Relaxed structures from a DFT study of these cases:
- a 2-atom Ti cluster on monolayer WS2
- a single Ti adatom on monolayer WS2
- a 3-atom Ti cluster on monolayer WS2
- a 4-atom Ti cluster on monolayer WS2
- a 5-atom Ti cluster on monolayer WS2
- a 6-atom Ti cluster on monolayer WS2

They can include metastable forms and reference structures, such as a clean host or a free molecule. Learned potentials proposed many of the starting structures, and made any amorphous part.

A slab (S32TiW16, net moment 4 μB), relaxed in r2SCAN+rVV10:
49
Lattice="12.6804 0 0 6.3402 10.9816 0 0 0 21.6" pbc="T T F"
S 1.603 0.902 2.022
S 4.746 0.91 2.018
S 7.92 0.913 1.99
S 11.098 0.913 1.987
S 3.168 3.658 1.997
S 6.336 3.657 1.99
S 9.514 3.662 1.993
S 12.69 3.656 2.001
S 4.746 6.401 1.986
S 7.925 6.409 1.987
S 11.096 6.417 2.001
S 14.263 6.405 1.995
S 6.329 9.145 1.979
S 15.842 9.146 1.986
S 9.508 9.173 2.022
S 12.678 9.15 1.997
W 6.337 5.492 3.548
W 7.898 8.237 3.546
W 17.427 8.232 3.548
W 6.327 10.958 3.546
W 15.85 10.978 3.548
W 3.186 0.009 3.599
W 1.598 2.748 3.571
W 7.925 2.745 3.554
W 11.098 2.742 3.556
W 4.756 2.754 3.565
W 9.509 5.495 3.556
W 12.681 5.491 3.558
W 15.848 5.491 3.558
W 11.104 8.245 3.57
W 14.264 8.234 3.558
W 12.688 10.978 3.565
S 7.943 0.918 5.118
S 11.089 0.909 5.113
S 3.174 3.668 5.137
S 6.351 3.675 5.118
S 9.511 3.661 5.114
S 12.676 3.664 5.122
S 4.753 6.407 5.115
S 7.917 6.403 5.113
S 11.096 6.4 5.122
S 14.266 6.406 5.121
S 6.323 9.141 5.123
S 15.85 9.149 5.115
S 12.689 9.15 5.137
S 1.543 0.918 5.166
S 4.844 0.967 5.199
S 9.492 9.113 5.166
Ti 3.236 0.038 6.664

A slab (S32TiW16, net moment 4 μB), relaxed in PBEsol:
49
Lattice="12.5852 0 0 6.2926 10.8991 0 0 0 21.4378" pbc="T T F"
S 1.596 0.888 1.996
S 4.704 0.899 1.987
S 7.864 0.91 1.958
S 11.014 0.907 1.956
S 3.145 3.635 1.96
S 6.293 3.63 1.958
S 9.441 3.634 1.961
S 12.592 3.627 1.962
S 4.711 6.356 1.959
S 7.866 6.36 1.956
S 11.01 6.367 1.962
S 14.161 6.359 1.962
S 6.279 9.075 1.952
S 9.433 9.112 1.996
S 12.587 9.08 1.96
S 15.726 9.076 1.959
W 1.588 2.731 3.534
W 4.719 2.734 3.532
W 7.866 2.725 3.528
W 11.016 2.722 3.528
W 3.146 5.448 3.534
W 12.586 5.45 3.523
W 6.29 5.451 3.522
W 9.438 5.455 3.528
W 7.836 8.177 3.523
W 11.025 8.184 3.534
W 14.156 8.175 3.533
W 17.298 8.171 3.531
W 6.28 10.872 3.523
W 12.593 10.894 3.532
W 15.731 10.897 3.521
W 3.165 0.011 3.583
S 7.879 0.909 5.094
S 11.004 0.903 5.091
S 3.151 3.634 5.111
S 6.3 3.644 5.094
S 9.441 3.634 5.091
S 12.585 3.64 5.093
S 4.718 6.355 5.096
S 7.857 6.354 5.091
S 11.018 6.353 5.093
S 14.155 6.356 5.096
S 6.282 9.076 5.107
S 12.588 9.086 5.111
S 15.729 9.083 5.096
S 1.511 0.927 5.154
S 4.809 0.96 5.183
S 9.424 9.019 5.154
Ti 3.196 0.028 6.524

A slab (S32TiW16, net moment 4 μB), relaxed in rev-vdW-DF2:
49
Lattice="12.6932 0 0 6.3466 10.9926 0 0 0 21.6218" pbc="T T F"
S 1.606 0.899 2.016
S 4.747 0.909 2.011
S 7.927 0.915 1.979
S 11.11 0.913 1.977
S 3.172 3.662 1.982
S 6.343 3.66 1.979
S 9.523 3.666 1.984
S 12.704 3.659 1.987
S 4.753 6.407 1.976
S 7.933 6.417 1.978
S 11.107 6.424 1.987
S 14.278 6.412 1.983
S 6.339 9.156 1.969
S 9.515 9.186 2.016
S 12.691 9.161 1.982
S 15.858 9.157 1.976
W 3.188 0.009 3.609
W 7.932 2.748 3.556
W 11.112 2.744 3.557
W 1.603 2.752 3.57
W 4.76 2.758 3.568
W 3.172 5.495 3.559
W 6.344 5.498 3.551
W 9.519 5.503 3.557
W 12.694 5.497 3.558
W 7.904 8.248 3.555
W 14.278 8.245 3.559
W 17.447 8.241 3.551
W 11.118 8.257 3.57
W 6.335 10.966 3.555
W 12.702 10.988 3.569
W 15.867 10.99 3.551
S 7.951 0.92 5.137
S 11.097 0.911 5.132
S 6.359 3.678 5.137
S 9.521 3.665 5.128
S 12.69 3.67 5.136
S 4.758 6.413 5.131
S 7.924 6.406 5.132
S 11.11 6.407 5.136
S 14.28 6.412 5.134
S 6.329 9.151 5.145
S 15.866 9.158 5.131
S 1.533 0.926 5.191
S 4.844 0.965 5.221
S 3.178 3.67 5.153
S 9.502 9.109 5.191
S 12.7 9.162 5.153
Ti 3.226 0.03 6.629

A slab (S32Ti2W16), relaxed in r2SCAN+rVV10:
50
Lattice="12.6804 0 0 6.3402 10.9816 0 0 0 21.6" pbc="T T F"
S 1.588 0.913 1.992
S 4.741 0.913 2.001
S 7.914 0.924 1.995
S 11.096 0.907 1.983
S 3.168 3.655 1.984
S 6.337 3.672 2.007
S 9.508 3.651 1.979
S 12.684 3.656 1.977
S 4.738 6.405 1.979
S 7.924 6.416 2.033
S 11.102 6.416 1.976
S 14.264 6.408 1.977
S 6.359 9.146 2.008
S 9.489 9.139 2.029
S 12.666 9.156 1.995
S 15.854 9.151 1.985
W 9.507 0.003 3.547
W 11.099 2.742 3.542
W 6.309 5.518 3.542
W 9.548 5.478 3.548
W 12.682 5.489 3.539
W 15.838 5.479 3.544
W 4.767 8.22 3.543
W 14.261 8.236 3.543
W 3.15 0.01 3.568
W 6.331 0.004 3.56
W 12.686 0.013 3.553
W 4.738 2.747 3.558
W 14.263 2.747 3.554
W 7.939 2.762 3.556
W 7.913 8.228 3.6
W 11.094 8.214 3.562
S 1.572 0.926 5.131
S 4.75 0.92 5.126
S 7.925 0.92 5.112
S 11.088 0.92 5.11
S 9.531 3.648 5.119
S 3.16 3.664 5.121
S 6.329 3.675 5.134
S 12.678 3.662 5.107
S 4.716 6.421 5.144
S 11.122 6.393 5.124
S 14.258 6.405 5.105
S 12.684 9.148 5.114
S 15.845 9.15 5.097
S 6.277 9.186 5.191
S 9.525 9.158 5.169
S 8.118 6.339 5.329
Ti 6.394 5.656 6.631
Ti 7.808 8.135 6.645

A slab (S32Ti2W16, net moment 2 μB), relaxed in r2SCAN+rVV10:
50
Lattice="12.6804 0 0 6.3402 10.9816 0 0 0 21.6" pbc="T T F"
S 1.596 0.939 1.973
S 4.755 0.914 1.982
S 7.936 0.918 1.994
S 11.102 0.912 2.002
S 3.177 3.666 1.977
S 6.352 3.669 1.996
S 9.519 3.666 2.004
S 12.673 3.668 1.986
S 4.762 6.398 1.978
S 7.924 6.415 2.02
S 11.09 6.407 1.996
S 14.258 6.406 1.981
S 9.495 9.141 2.008
S 6.349 9.154 2.042
S 12.671 9.154 1.984
S 15.841 9.154 1.978
W 0.041 0.032 3.534
W 3.154 0.004 3.539
W 6.343 0.001 3.547
W 4.758 2.749 3.544
W 14.266 2.769 3.545
W 3.17 5.492 3.542
W 14.258 8.236 3.545
W 7.934 2.747 3.56
W 11.111 2.752 3.564
W 6.327 5.5 3.564
W 9.523 5.496 3.57
W 12.68 5.494 3.557
W 7.929 8.229 3.588
W 11.101 8.234 3.559
W 17.402 8.214 3.551
W 15.854 10.957 3.552
S 4.757 0.919 5.099
S 7.929 0.909 5.112
S 11.112 0.907 5.131
S 1.626 0.953 5.133
S 3.178 3.671 5.107
S 6.338 3.656 5.115
S 9.519 3.657 5.125
S 12.69 3.669 5.123
S 4.733 6.392 5.124
S 11.105 6.413 5.13
S 14.267 6.408 5.109
S 15.827 9.139 5.121
S 12.687 9.156 5.113
S 7.929 6.386 5.162
S 9.559 9.188 5.19
S 6.188 9.021 5.341
Ti 7.911 8.353 6.645
Ti 6.479 10.887 6.606

A slab (S32Ti2W16, net moment 2 μB), relaxed in r2SCAN+rVV10:
50
Lattice="12.6804 0 0 6.3402 10.9816 0 0 0 21.6" pbc="T T F"
S 7.92 0.913 1.893
S 11.137 0.933 1.895
S 6.275 3.681 1.892
S 9.546 3.689 1.895
S 4.748 6.402 1.943
S 15.835 9.084 1.892
S 1.593 0.901 1.971
S 4.786 0.906 1.998
S 3.155 3.654 1.951
S 12.687 3.665 1.954
S 7.932 6.414 1.956
S 11.087 6.42 1.972
S 14.252 6.396 1.951
S 6.351 9.153 1.956
S 9.52 9.157 1.975
S 12.688 9.183 1.998
W 7.923 2.773 3.393
W 15.873 10.966 3.393
W 11.086 2.74 3.48
W 14.26 2.74 3.525
W 4.755 2.766 3.509
W 6.337 5.486 3.499
W 9.498 5.479 3.517
W 12.673 5.489 3.525
W 15.843 5.486 3.511
W 7.927 8.237 3.531
W 11.088 8.241 3.543
W 14.283 8.226 3.509
W 17.43 8.235 3.498
W 9.51 10.972 3.542
W 19.004 10.978 3.516
W 6.434 0.055 3.568
S 6.374 3.625 5.038
S 15.838 9.198 5.038
S 1.566 0.912 5.089
S 4.779 0.949 5.075
S 11.02 0.923 5.08
S 9.48 3.591 5.081
S 12.658 3.648 5.071
S 3.165 3.667 5.078
S 4.754 6.405 5.067
S 7.912 6.395 5.077
S 11.083 6.392 5.09
S 14.268 6.399 5.078
S 6.323 9.145 5.076
S 9.506 9.149 5.11
S 12.722 9.156 5.076
Ti 8.536 1.267 5.485
Ti 12.561 10.913 6.721
S 7.953 0.921 7.721

A slab (S32Ti2W16), relaxed in r2SCAN+rVV10:
50
Lattice="12.6804 0 0 6.3402 10.9816 0 0 0 21.6" pbc="T T F"
S 1.583 0.914 1.99
S 4.758 0.941 2.04
S 7.927 0.9 1.976
S 11.096 0.914 1.986
S 6.302 3.638 2.039
S 3.194 3.65 2.04
S 9.512 3.663 1.979
S 12.687 3.658 1.993
S 4.743 6.415 1.976
S 7.928 6.406 1.979
S 11.095 6.405 1.995
S 14.27 6.4 1.994
S 6.339 9.153 1.986
S 9.511 9.158 1.993
S 12.677 9.158 1.994
S 15.852 9.152 1.986
W 7.938 2.716 3.535
W 11.094 2.743 3.546
W 6.32 5.516 3.534
W 7.922 8.236 3.546
W 14.267 8.237 3.548
W -0.002 -0.001 3.554
W 3.148 0.004 3.558
W 6.371 0.008 3.561
W 9.51 0.001 3.551
W 1.578 2.724 3.558
W 4.748 2.741 3.643
W 3.192 5.514 3.561
W 9.501 5.485 3.551
W 12.681 5.487 3.557
W 4.756 8.236 3.551
W 11.093 8.238 3.556
S 1.574 0.908 5.134
S 7.938 0.921 5.134
S 11.094 0.914 5.113
S 9.505 3.653 5.113
S 12.669 3.655 5.115
S 4.766 6.414 5.134
S 7.915 6.405 5.112
S 11.089 6.402 5.113
S 14.264 6.418 5.114
S 9.5 9.143 5.115
S 12.689 9.144 5.114
S 6.339 9.151 5.113
S 15.852 9.152 5.113
S 4.762 0.842 5.189
S 3.11 3.703 5.189
S 6.44 3.718 5.223
Ti 4.769 2.754 6.647
Ti 6.801 3.941 7.482

A slab (S32Ti2W16), relaxed in PBEsol:
50
Lattice="12.5852 0 0 6.2926 10.8991 0 0 0 21.4378" pbc="T T F"
S 1.559 0.919 1.945
S 4.727 0.913 1.938
S 3.143 3.627 1.948
S 4.725 6.343 1.945
S 14.149 6.352 1.949
S 9.442 9.066 1.944
S 12.578 9.082 1.949
S 15.722 9.095 1.945
S 7.889 0.917 1.965
S 11.034 0.901 1.991
S 6.313 3.648 1.965
S 9.456 3.642 1.979
S 12.581 3.635 1.967
S 7.871 6.38 1.99
S 11.011 6.354 1.968
S 6.298 9.086 1.994
W 0.038 -0.001 3.537
W 6.3 0.002 3.511
W 4.725 2.73 3.511
W 7.88 2.732 3.536
W 11.032 2.733 3.548
W 14.151 2.731 3.526
W 15.726 5.446 3.513
W 6.281 5.47 3.533
W 9.456 5.461 3.548
W 12.588 5.451 3.539
W 7.884 8.207 3.536
W 11.012 8.165 3.528
W 14.153 8.171 3.513
W 17.27 8.155 3.519
W 9.419 10.888 3.478
W 15.743 10.878 3.535
S 1.645 0.914 5.148
S 4.715 0.906 5.054
S 7.867 0.904 5.089
S 11.035 0.898 5.136
S 3.154 3.635 5.081
S 6.29 3.636 5.088
S 9.447 3.637 5.112
S 12.6 3.637 5.114
S 4.695 6.34 5.098
S 7.869 6.383 5.133
S 11.022 6.368 5.114
S 14.165 6.361 5.09
S 9.477 9.142 5.146
S 12.591 9.088 5.081
S 15.704 9.071 5.099
S 6.047 8.943 5.335
Ti 7.779 8.408 6.546
Ti 6.455 10.707 6.548

A slab (S32Ti2W16, net moment 2 μB), relaxed in rev-vdW-DF2:
50
Lattice="12.6932 0 0 6.3466 10.9926 0 0 0 21.6218" pbc="T T F"
S 1.578 0.927 1.971
S 4.765 0.919 1.953
S 7.958 0.923 1.978
S 11.131 0.904 2.014
S 3.171 3.662 1.964
S 6.365 3.683 1.978
S 9.537 3.674 1.994
S 12.688 3.663 1.986
S 4.764 6.411 1.974
S 7.935 6.439 2.014
S 11.103 6.409 1.986
S 14.271 6.407 1.965
S 9.525 9.148 1.971
S 6.346 9.16 2.024
S 12.69 9.16 1.964
S 15.867 9.165 1.974
W 6.356 0.003 3.535
W 4.767 2.755 3.535
W 15.859 5.493 3.541
W 14.273 8.239 3.541
W 9.509 10.987 3.512
W 7.946 2.756 3.558
W 11.122 2.758 3.576
W 14.282 2.761 3.556
W 6.331 5.514 3.56
W 9.536 5.504 3.576
W 12.697 5.498 3.562
W 11.119 8.24 3.556
W 17.423 8.227 3.574
W 7.952 8.291 3.566
W 6.396 10.985 3.566
W 15.874 10.97 3.56
S 4.764 0.918 5.089
S 7.934 0.915 5.122
S 3.188 3.668 5.118
S 6.346 3.665 5.122
S 9.523 3.666 5.148
S 12.707 3.672 5.146
S 4.73 6.379 5.139
S 11.121 6.42 5.146
S 14.283 6.414 5.125
S 12.704 9.171 5.118
S 15.822 9.151 5.139
S 1.661 0.945 5.184
S 11.128 0.904 5.156
S 7.933 6.437 5.156
S 9.582 9.211 5.184
S 6.046 8.988 5.488
Ti 7.871 8.482 6.604
Ti 6.522 10.819 6.604

A slab (S32Ti3W16, net moment 2 μB), relaxed in r2SCAN+rVV10:
51
Lattice="12.6804 0 0 6.3402 10.9816 0 0 0 21.6" pbc="T T F"
S 11.018 0.942 1.844
S 1.673 0.942 1.85
S 4.767 0.905 1.944
S 7.916 0.905 1.944
S 3.182 3.676 1.934
S 6.343 3.66 1.937
S 9.502 3.678 1.934
S 12.685 3.676 1.923
S 6.346 9.133 1.917
S 4.768 6.418 1.966
S 7.914 6.435 1.984
S 11.099 6.41 1.954
S 14.262 6.408 1.953
S 9.492 9.133 1.979
S 12.677 9.139 1.963
S 15.862 9.128 1.963
W 12.684 0.065 3.307
W 1.585 2.738 3.471
W 4.757 2.742 3.499
W 7.926 2.741 3.498
W 11.102 2.739 3.467
W 6.337 5.478 3.506
W 9.527 5.496 3.511
W 12.68 5.485 3.518
W 15.837 5.492 3.51
W 11.096 8.219 3.527
W 14.261 8.223 3.523
W 4.799 8.266 3.532
W 9.504 10.978 3.491
W 12.681 10.97 3.515
W 15.863 10.972 3.477
W 7.872 8.282 3.563
S 1.538 0.86 5.01
S 11.137 0.871 5.007
S 12.683 3.635 5.045
S 4.75 0.916 5.059
S 7.942 0.909 5.052
S 3.157 3.643 5.054
S 6.343 3.639 5.063
S 9.528 3.642 5.051
S 4.771 6.388 5.059
S 7.909 6.384 5.075
S 11.097 6.395 5.088
S 14.266 6.399 5.085
S 12.683 9.149 5.087
S 9.493 9.159 5.114
S 15.897 9.151 5.097
Ti 6.277 9.821 5.614
Ti 7.725 8.216 6.638
Ti 4.835 8.164 6.683
S 6.264 9.282 8.146

A slab (S32Ti3W16), relaxed in r2SCAN+rVV10:
51
Lattice="12.6804 0 0 6.3402 10.9816 0 0 0 21.6" pbc="T T F"
S 1.582 0.914 2.009
S 4.738 0.915 1.972
S 7.942 0.915 1.972
S 11.098 0.914 2.008
S 3.162 3.645 1.972
S 9.519 3.645 1.972
S 6.34 3.66 1.963
S 12.681 3.687 2.022
S 4.764 6.421 1.972
S 7.916 6.421 1.972
S 11.09 6.403 1.993
S 14.27 6.403 1.994
S 9.533 9.138 2.022
S 15.828 9.138 2.022
S 6.34 9.154 2.009
S 12.68 9.157 1.994
W 6.34 0.04 3.53
W 4.759 2.747 3.536
W 7.922 2.747 3.536
W 3.205 5.47 3.53
W 6.34 5.487 3.535
W 9.475 5.47 3.53
W 12.68 5.558 3.547
W 11.153 8.203 3.548
W 14.207 8.203 3.548
W 0 0 3.573
W 3.189 0.01 3.56
W 9.492 0.011 3.56
W 1.603 2.757 3.56
W 11.077 2.757 3.56
W 4.755 8.214 3.56
W 7.926 8.214 3.56
S 1.594 0.92 5.123
S 4.761 0.937 5.113
S 7.919 0.937 5.113
S 11.086 0.921 5.124
S 3.192 3.655 5.113
S 6.34 3.661 5.098
S 9.488 3.655 5.113
S 12.68 3.704 5.136
S 4.771 6.389 5.113
S 7.91 6.389 5.113
S 6.341 9.141 5.124
S 9.548 9.13 5.136
S 15.814 9.13 5.136
S 10.956 6.326 5.267
S 14.404 6.326 5.268
S 12.681 9.312 5.268
Ti 12.68 5.79 6.626
Ti 11.354 8.086 6.626
Ti 14.008 8.087 6.627

A slab (S32Ti3W16, net moment 4 μB), relaxed in r2SCAN+rVV10:
51
Lattice="12.6804 0 0 6.3402 10.9816 0 0 0 21.6" pbc="T T F"
S 1.587 0.908 1.982
S 4.789 0.892 2.042
S 7.926 0.906 2.045
S 11.067 0.898 2.006
S 3.175 3.654 1.982
S 6.331 3.66 1.98
S 9.524 3.665 1.965
S 12.679 3.655 1.983
S 4.755 6.407 1.978
S 7.921 6.408 1.965
S 11.102 6.417 1.977
S 14.271 6.422 1.992
S 15.849 9.15 2.021
S 6.336 9.153 1.982
S 9.508 9.155 1.982
S 12.685 9.173 2.034
W 1.588 2.741 3.547
W 11.088 2.75 3.546
W 7.941 2.785 3.53
W 3.173 5.485 3.546
W 6.343 5.497 3.538
W 9.51 5.495 3.53
W 12.685 5.489 3.544
W 7.923 8.232 3.54
W 6.342 10.98 3.547
W 4.753 2.759 3.553
W 4.771 8.221 3.551
W 11.069 8.231 3.553
W 14.273 8.225 3.578
W 9.491 10.963 3.554
W 12.721 10.973 3.625
W 15.834 10.955 3.582
S 1.571 0.917 5.117
S 4.707 0.926 5.146
S 11.098 0.914 5.117
S 3.163 3.664 5.115
S 6.35 3.677 5.119
S 9.52 3.689 5.107
S 12.679 3.657 5.104
S 4.764 6.392 5.109
S 7.929 6.406 5.1
S 11.086 6.389 5.105
S 14.268 6.382 5.12
S 6.354 9.148 5.108
S 9.483 9.14 5.123
S 12.622 9.062 5.181
S 15.915 9.095 5.199
S 7.932 1.12 5.345
Ti 14.12 10.143 6.508
Ti 6.276 1.408 6.971
Ti 12.629 10.555 8.387

A slab (S32Ti3W16, net moment 4 μB), relaxed in r2SCAN+rVV10:
51
Lattice="12.6804 0 0 6.3402 10.9816 0 0 0 21.6" pbc="T T F"
S 1.587 0.899 2.034
S 4.744 0.9 2.004
S 7.93 0.918 1.988
S 11.128 0.902 2.035
S 3.171 3.647 1.972
S 6.349 3.666 1.989
S 9.516 3.663 1.998
S 12.664 3.652 1.987
S 4.759 6.381 1.957
S 11.084 6.401 1.987
S 14.255 6.4 1.957
S 7.925 6.452 2.029
S 6.355 9.145 2.026
S 9.514 9.146 2.028
S 12.674 9.153 1.977
S 15.839 9.159 1.958
W 4.761 2.747 3.548
W 14.263 2.775 3.547
W 12.681 5.49 3.54
W 15.844 5.488 3.523
W 14.261 8.228 3.528
W 17.397 8.207 3.504
W 15.842 10.968 3.547
W 7.93 2.746 3.558
W 11.095 2.758 3.571
W 6.325 5.496 3.55
W 9.512 5.49 3.562
W 11.121 8.222 3.556
W 7.943 8.299 3.604
W 6.366 10.944 3.604
W 9.525 10.964 3.591
W 12.689 10.979 3.552
S 4.78 0.926 5.125
S 7.928 0.911 5.117
S 11.082 0.901 5.142
S 3.181 3.682 5.103
S 6.341 3.666 5.114
S 9.501 3.667 5.131
S 12.68 3.685 5.119
S 4.728 6.396 5.096
S 7.919 6.418 5.122
S 11.11 6.389 5.116
S 14.268 6.402 5.094
S 12.708 9.145 5.109
S 15.841 9.131 5.101
S 1.629 1.034 5.188
S 9.628 9.114 5.22
S 6.118 9.124 5.288
Ti 7.858 10.1 6.415
Ti 17.879 10.163 7.192
Ti 7.038 10.109 8.743

A slab (S32Ti3W16), relaxed in r2SCAN+rVV10:
51
Lattice="12.6804 0 0 6.3402 10.9816 0 0 0 21.6" pbc="T T F"
S 1.666 0.941 1.851
S 4.766 0.908 1.939
S 7.914 0.908 1.939
S 11.014 0.941 1.851
S 3.178 3.675 1.935
S 6.34 3.664 1.938
S 9.502 3.675 1.935
S 12.68 3.668 1.921
S 11.096 6.404 1.943
S 14.264 6.404 1.943
S 6.34 9.126 1.933
S 4.769 6.428 1.979
S 7.912 6.427 1.98
S 9.493 9.131 1.967
S 12.68 9.139 1.953
S 15.868 9.131 1.967
W 12.681 0.063 3.313
W 1.581 2.737 3.473
W 4.755 2.744 3.499
W 7.925 2.744 3.499
W 11.099 2.737 3.473
W 6.34 5.484 3.513
W 9.527 5.497 3.509
W 12.68 5.484 3.509
W 15.834 5.497 3.508
W 11.097 8.216 3.513
W 14.264 8.215 3.512
W 9.505 10.975 3.484
W 12.68 10.972 3.509
W 15.856 10.975 3.483
W 4.794 8.272 3.558
W 7.887 8.273 3.559
S 1.546 0.86 5.016
S 11.134 0.86 5.015
S 12.68 3.638 5.046
S 4.748 0.913 5.054
S 7.932 0.913 5.054
S 3.155 3.645 5.053
S 6.34 3.64 5.065
S 9.526 3.644 5.054
S 4.769 6.388 5.082
S 7.911 6.387 5.082
S 11.101 6.396 5.082
S 14.261 6.396 5.082
S 12.681 9.144 5.074
S 9.504 9.159 5.106
S 15.857 9.159 5.105
Ti 6.344 9.827 5.626
Ti 4.88 8.201 6.655
Ti 7.798 8.203 6.652
S 6.34 9.303 8.14

A slab (S32Ti3W16), relaxed in PBEsol:
51
Lattice="12.5852 0 0 6.2926 10.8991 0 0 0 21.4378" pbc="T T F"
S 4.701 0.909 1.94
S 7.885 0.909 1.94
S 3.138 3.616 1.94
S 6.293 3.633 1.934
S 9.448 3.616 1.94
S 4.73 6.374 1.94
S 7.856 6.374 1.94
S 1.57 0.907 1.979
S 11.015 0.907 1.979
S 12.585 3.659 1.99
S 11.01 6.357 1.964
S 14.16 6.357 1.964
S 6.293 9.086 1.979
S 9.461 9.07 1.99
S 12.585 9.085 1.964
S 15.709 9.07 1.99
W 0 0 3.547
W 3.166 0.008 3.534
W 6.293 0.04 3.501
W 9.419 0.008 3.534
W 1.59 2.738 3.534
W 4.723 2.727 3.51
W 7.862 2.727 3.51
W 10.995 2.738 3.534
W 3.181 5.43 3.501
W 6.293 5.446 3.51
W 9.405 5.43 3.501
W 12.585 5.507 3.526
W 11.062 8.145 3.526
W 14.108 8.145 3.526
W 4.717 8.153 3.534
W 7.869 8.153 3.534
S 1.584 0.914 5.101
S 4.728 0.927 5.092
S 7.858 0.927 5.092
S 11.002 0.914 5.101
S 3.166 3.631 5.092
S 6.293 3.633 5.078
S 9.419 3.631 5.092
S 12.585 3.674 5.118
S 4.732 6.341 5.092
S 7.854 6.342 5.092
S 6.293 9.07 5.101
S 9.474 9.062 5.118
S 15.696 9.062 5.118
S 10.871 6.276 5.23
S 14.299 6.277 5.23
S 12.585 9.245 5.23
Ti 12.585 5.737 6.578
Ti 11.261 8.03 6.578
Ti 13.909 8.03 6.578

A slab (S32Ti3W16), relaxed in rev-vdW-DF2:
51
Lattice="12.6932 0 0 6.3466 10.9926 0 0 0 21.6218" pbc="T T F"
S 1.584 0.915 1.999
S 4.743 0.916 1.961
S 7.95 0.916 1.961
S 11.109 0.915 1.999
S 3.165 3.649 1.961
S 9.528 3.649 1.961
S 6.347 3.664 1.952
S 12.693 3.691 2.013
S 4.769 6.427 1.961
S 7.924 6.427 1.961
S 11.105 6.411 1.99
S 14.282 6.411 1.99
S 9.543 9.147 2.013
S 15.843 9.147 2.013
S 6.347 9.163 1.999
S 12.693 9.163 1.99
W 6.347 0.042 3.532
W 4.764 2.75 3.538
W 7.93 2.75 3.538
W 3.209 5.476 3.532
W 6.347 5.492 3.538
W 9.484 5.476 3.532
W 0 0 3.575
W 3.193 0.009 3.563
W 9.5 0.009 3.563
W 1.605 2.761 3.563
W 11.089 2.761 3.563
W 12.693 5.556 3.56
W 4.758 8.223 3.563
W 7.935 8.223 3.563
W 11.158 8.215 3.56
W 14.228 8.215 3.56
S 1.596 0.922 5.139
S 4.766 0.938 5.129
S 7.927 0.938 5.129
S 11.097 0.922 5.138
S 3.196 3.659 5.129
S 6.347 3.664 5.114
S 9.498 3.659 5.129
S 4.776 6.396 5.129
S 7.917 6.396 5.129
S 6.347 9.149 5.138
S 12.693 3.701 5.156
S 9.552 9.142 5.156
S 15.835 9.142 5.156
S 10.965 6.331 5.278
S 14.422 6.33 5.278
S 12.693 9.324 5.278
Ti 12.693 5.799 6.648
Ti 11.368 8.093 6.648
Ti 14.018 8.093 6.648

A slab (S32Ti3W16, net moment 2 μB), relaxed in PBEsol:
51
Lattice="12.5852 0 0 6.2926 10.8991 0 0 0 21.4378" pbc="T T F"
S 7.855 6.27 1.809
S 9.513 9.139 1.81
S 1.539 0.901 1.949
S 4.716 0.924 1.908
S 7.862 0.912 1.895
S 11.035 0.885 1.948
S 3.13 3.637 1.938
S 6.277 3.63 1.908
S 9.454 3.617 1.904
S 12.593 3.628 1.928
S 11.03 6.348 1.89
S 4.703 6.387 1.937
S 14.164 6.351 1.926
S 6.272 9.1 1.885
S 12.609 9.079 1.901
S 15.754 9.079 1.934
W 7.926 8.144 3.269
W 6.293 5.47 3.449
W 9.437 5.459 3.443
W 11.009 8.176 3.442
W 6.291 0.001 3.466
W 9.425 0.003 3.469
W 4.709 2.731 3.489
W 7.864 2.727 3.467
W 11.025 2.732 3.491
W 14.145 2.729 3.509
W 12.583 5.45 3.491
W 15.722 5.455 3.506
W 4.77 8.205 3.513
W 14.159 8.162 3.488
W 6.298 10.833 3.538
W 9.431 10.889 3.456
S 4.714 0.898 5.031
S 7.846 0.919 5.034
S 6.298 3.651 5.027
S 9.429 3.657 5.029
S 7.843 6.424 4.982
S 10.994 6.372 5.026
S 9.364 9.064 4.983
S 12.563 9.08 5.03
S 15.727 9.118 5.042
S 1.575 0.873 5.097
S 10.967 0.897 5.056
S 3.148 3.634 5.07
S 12.577 3.64 5.073
S 4.757 6.402 5.081
S 14.151 6.361 5.069
Ti 6.887 8.704 5.614
Ti 17.311 8.315 6.626
Ti 18.75 10.743 6.578
S 6.35 9.003 8.125

A slab (S32Ti3W16, net moment 4 μB), relaxed in rev-vdW-DF2:
51
Lattice="12.6932 0 0 6.3466 10.9926 0 0 0 21.6218" pbc="T T F"
S 4.766 6.392 1.944
S 14.272 6.411 1.945
S 1.581 0.899 2.027
S 4.744 0.898 1.995
S 7.939 0.916 1.98
S 11.142 0.898 2.034
S 3.173 3.649 1.962
S 6.353 3.664 1.978
S 9.525 3.664 1.983
S 12.681 3.658 1.973
S 11.098 6.412 1.973
S 7.934 6.455 2.009
S 6.362 9.166 2.026
S 9.516 9.16 2.022
S 12.688 9.165 1.967
S 15.859 9.173 1.955
W 6.336 5.5 3.549
W 12.695 5.5 3.539
W 15.862 5.496 3.524
W 14.276 8.238 3.53
W 17.419 8.212 3.512
W 4.765 2.747 3.551
W 7.939 2.748 3.559
W 11.109 2.764 3.568
W 14.275 2.779 3.552
W 9.521 5.496 3.557
W 11.132 8.234 3.555
W 7.943 8.284 3.607
W 6.376 10.962 3.624
W 9.529 10.984 3.598
W 12.7 10.991 3.556
W 15.857 10.981 3.558
S 4.782 0.926 5.143
S 7.932 0.915 5.136
S 3.184 3.69 5.119
S 6.348 3.67 5.127
S 9.512 3.673 5.143
S 12.691 3.696 5.134
S 4.736 6.398 5.114
S 7.929 6.411 5.142
S 11.12 6.398 5.126
S 14.283 6.41 5.108
S 15.858 9.138 5.121
S 12.719 9.153 5.125
S 11.083 0.922 5.171
S 1.636 1.043 5.203
S 9.628 9.12 5.232
S 6.145 9.093 5.311
Ti 7.838 10.132 6.449
Ti 17.904 10.257 7.139
Ti 6.902 10.694 8.657
